Relaxed structures: Im-3m Cs(111) on P63/mmc V2AlC(0001)

1 cell of Cs(111) on 9 of V2AlC(0001), with [1-10] along [11-20]; the film is strained by −0.8% and −0.8% in the plane and +0.9% along its normal. The learned potential PET-MAD placed the film on the substrate, for up to three pairs of terminations. DFT then relaxed up to 6 Å on each side of the interface, with the rest of the substrate held and the rest of the film rigid, and the same atoms of each slab alone.

The interface (Al18C18Cs7V36), relaxed in r2SCAN+rVV10:
79
Lattice="8.6392 0 0 -4.3196 7.4818 0 0 0 38.4" pbc="T T F"
Al 0.001 1.667 7.118
Al 2.881 1.667 7.118
Al 5.761 1.667 7.118
Al -1.438 4.161 7.118
Al 1.441 4.161 7.118
Al 4.321 4.161 7.118
Al -2.878 6.655 7.118
Al 0.001 6.655 7.118
Al 2.881 6.655 7.118
V 1.441 0.833 9.322
V 4.32 0.833 9.322
V 7.2 0.833 9.322
V 0.001 3.327 9.322
V 2.88 3.327 9.322
V 5.76 3.327 9.322
V -1.439 5.821 9.322
V 1.441 5.821 9.322
V 4.32 5.821 9.322
C 0 0.004 10.445
C 2.88 0.004 10.445
C 5.76 0.004 10.445
C -1.44 2.497 10.445
C 1.44 2.497 10.445
C 4.32 2.497 10.445
C -2.88 4.991 10.445
C 0 4.991 10.445
C 2.88 4.991 10.445
V 0 1.665 11.578
V 2.88 1.665 11.578
V 5.76 1.665 11.578
V -1.44 4.159 11.578
V 1.44 4.159 11.578
V 4.32 4.159 11.578
V -2.879 6.653 11.578
V 0 6.653 11.578
V 2.88 6.653 11.578
Al 1.44 0.831 13.726
Al 4.32 0.831 13.726
Al 7.199 0.831 13.726
Al 0 3.325 13.726
Al 2.88 3.325 13.726
Al 5.76 3.325 13.726
Al -1.44 5.819 13.726
Al 1.44 5.819 13.726
Al 4.32 5.819 13.726
V -0.007 1.667 15.888
V 2.871 1.668 15.888
V 5.752 1.668 15.887
V -1.448 4.162 15.887
V 1.432 4.163 15.888
V 4.311 4.162 15.888
V -2.888 6.657 15.888
V -0.007 6.655 15.888
V 2.871 6.655 15.888
C 2.876 0.003 17.03
C 5.753 0.006 17.031
C 8.631 0.003 17.03
C 1.433 2.501 17.03
C 4.31 2.497 17.029
C 7.197 2.496 17.029
C -0.008 4.991 17.031
C 2.876 4.991 17.031
C 5.753 4.996 17.029
V 1.439 0.833 18.09
V 4.318 0.832 18.109
V 7.2 0.832 18.11
V 0 3.325 18.11
V 2.877 3.326 18.11
V 5.758 3.327 18.085
V -1.44 5.821 18.109
V 1.439 5.82 18.093
V 4.318 5.822 18.11
Cs 5.756 3.336 21.272
Cs 1.44 0.843 21.401
Cs 1.443 5.826 21.436
Cs 5.884 3.333 25.82
Cs 1.573 0.844 27.73
Cs 1.567 5.829 29.415
Cs 5.895 3.349 31.102

The strained slab of Im-3m Cs(111) alone (Cs7), relaxed in r2SCAN+rVV10:
7
Lattice="8.6392 0 0 -4.3196 7.4818 0 0 0 24" pbc="T T F"
Cs 5.849 3.405 6.737
Cs 1.515 0.893 8.482
Cs 1.523 5.875 10.146
Cs 5.844 3.344 11.981
Cs 1.532 0.855 13.89
Cs 1.527 5.84 15.575
Cs 5.855 3.359 17.263

The interface (Al18C18Cs7V36), relaxed in r2SCAN+rVV10:
79
Lattice="8.6392 0 0 -4.3196 7.4818 0 0 0 38.4" pbc="T T F"
V -0.001 1.661 7.545
V 2.879 1.661 7.545
V 5.758 1.661 7.545
V -1.441 4.155 7.545
V 1.439 4.155 7.545
V 4.318 4.155 7.545
V -2.881 6.649 7.545
V -0.001 6.649 7.545
V 2.879 6.649 7.545
C 0 -0.001 8.609
C 2.88 -0.001 8.609
C 5.76 -0.001 8.609
C -1.439 2.493 8.609
C 1.44 2.493 8.609
C 4.32 2.493 8.609
C -2.879 4.987 8.609
C 0 4.987 8.609
C 2.88 4.987 8.609
V 1.442 0.831 9.743
V 4.322 0.831 9.743
V 7.202 0.831 9.743
V 0.002 3.325 9.743
V 2.882 3.325 9.743
V 5.762 3.325 9.743
V -1.438 5.819 9.743
V 1.442 5.819 9.743
V 4.322 5.819 9.743
Al 0 1.663 11.895
Al 2.88 1.663 11.895
Al 5.759 1.663 11.895
Al -1.44 4.157 11.895
Al 1.44 4.157 11.895
Al 4.32 4.157 11.895
Al -2.88 6.651 11.895
Al 0 6.651 11.895
Al 2.88 6.651 11.895
V 1.443 0.829 14.043
V 4.32 0.829 14.047
V 7.201 0.83 14.042
V 0.001 3.323 14.046
V 2.883 3.322 14.041
V 5.762 3.323 14.042
V -1.437 5.817 14.043
V 1.442 5.818 14.041
V 4.322 5.818 14.045
C 2.884 0.005 15.169
C 5.752 0.002 15.169
C -1.436 2.499 15.168
C 1.435 2.496 15.168
C 4.316 2.486 15.168
C -0.004 4.983 15.167
C 2.885 4.993 15.164
C 5.754 4.99 15.168
C 4.316 7.476 15.166
V -0.008 1.652 16.285
V 2.861 1.672 16.295
V 5.764 1.673 16.283
V 4.312 4.145 16.283
V -1.459 4.167 16.289
V 1.447 4.169 16.276
V -0.009 6.64 16.289
V -2.877 6.661 16.282
V 2.86 6.661 16.287
Al 4.332 0.839 18.338
Al 0.021 3.34 18.316
Al 4.319 5.822 18.319
Al 1.426 0.812 18.52
Al 7.201 0.828 18.512
Al 2.879 3.33 18.511
Al 5.751 3.315 18.51
Al -1.446 5.818 18.523
Al 1.433 5.805 18.507
Cs -0.349 3.07 21.84
Cs 4.357 5.778 21.872
Cs 4.161 0.698 21.986
Cs 1.782 4.395 25.672
Cs -2.538 6.898 27.581
Cs 6.101 1.904 29.267
Cs 1.774 4.412 30.954
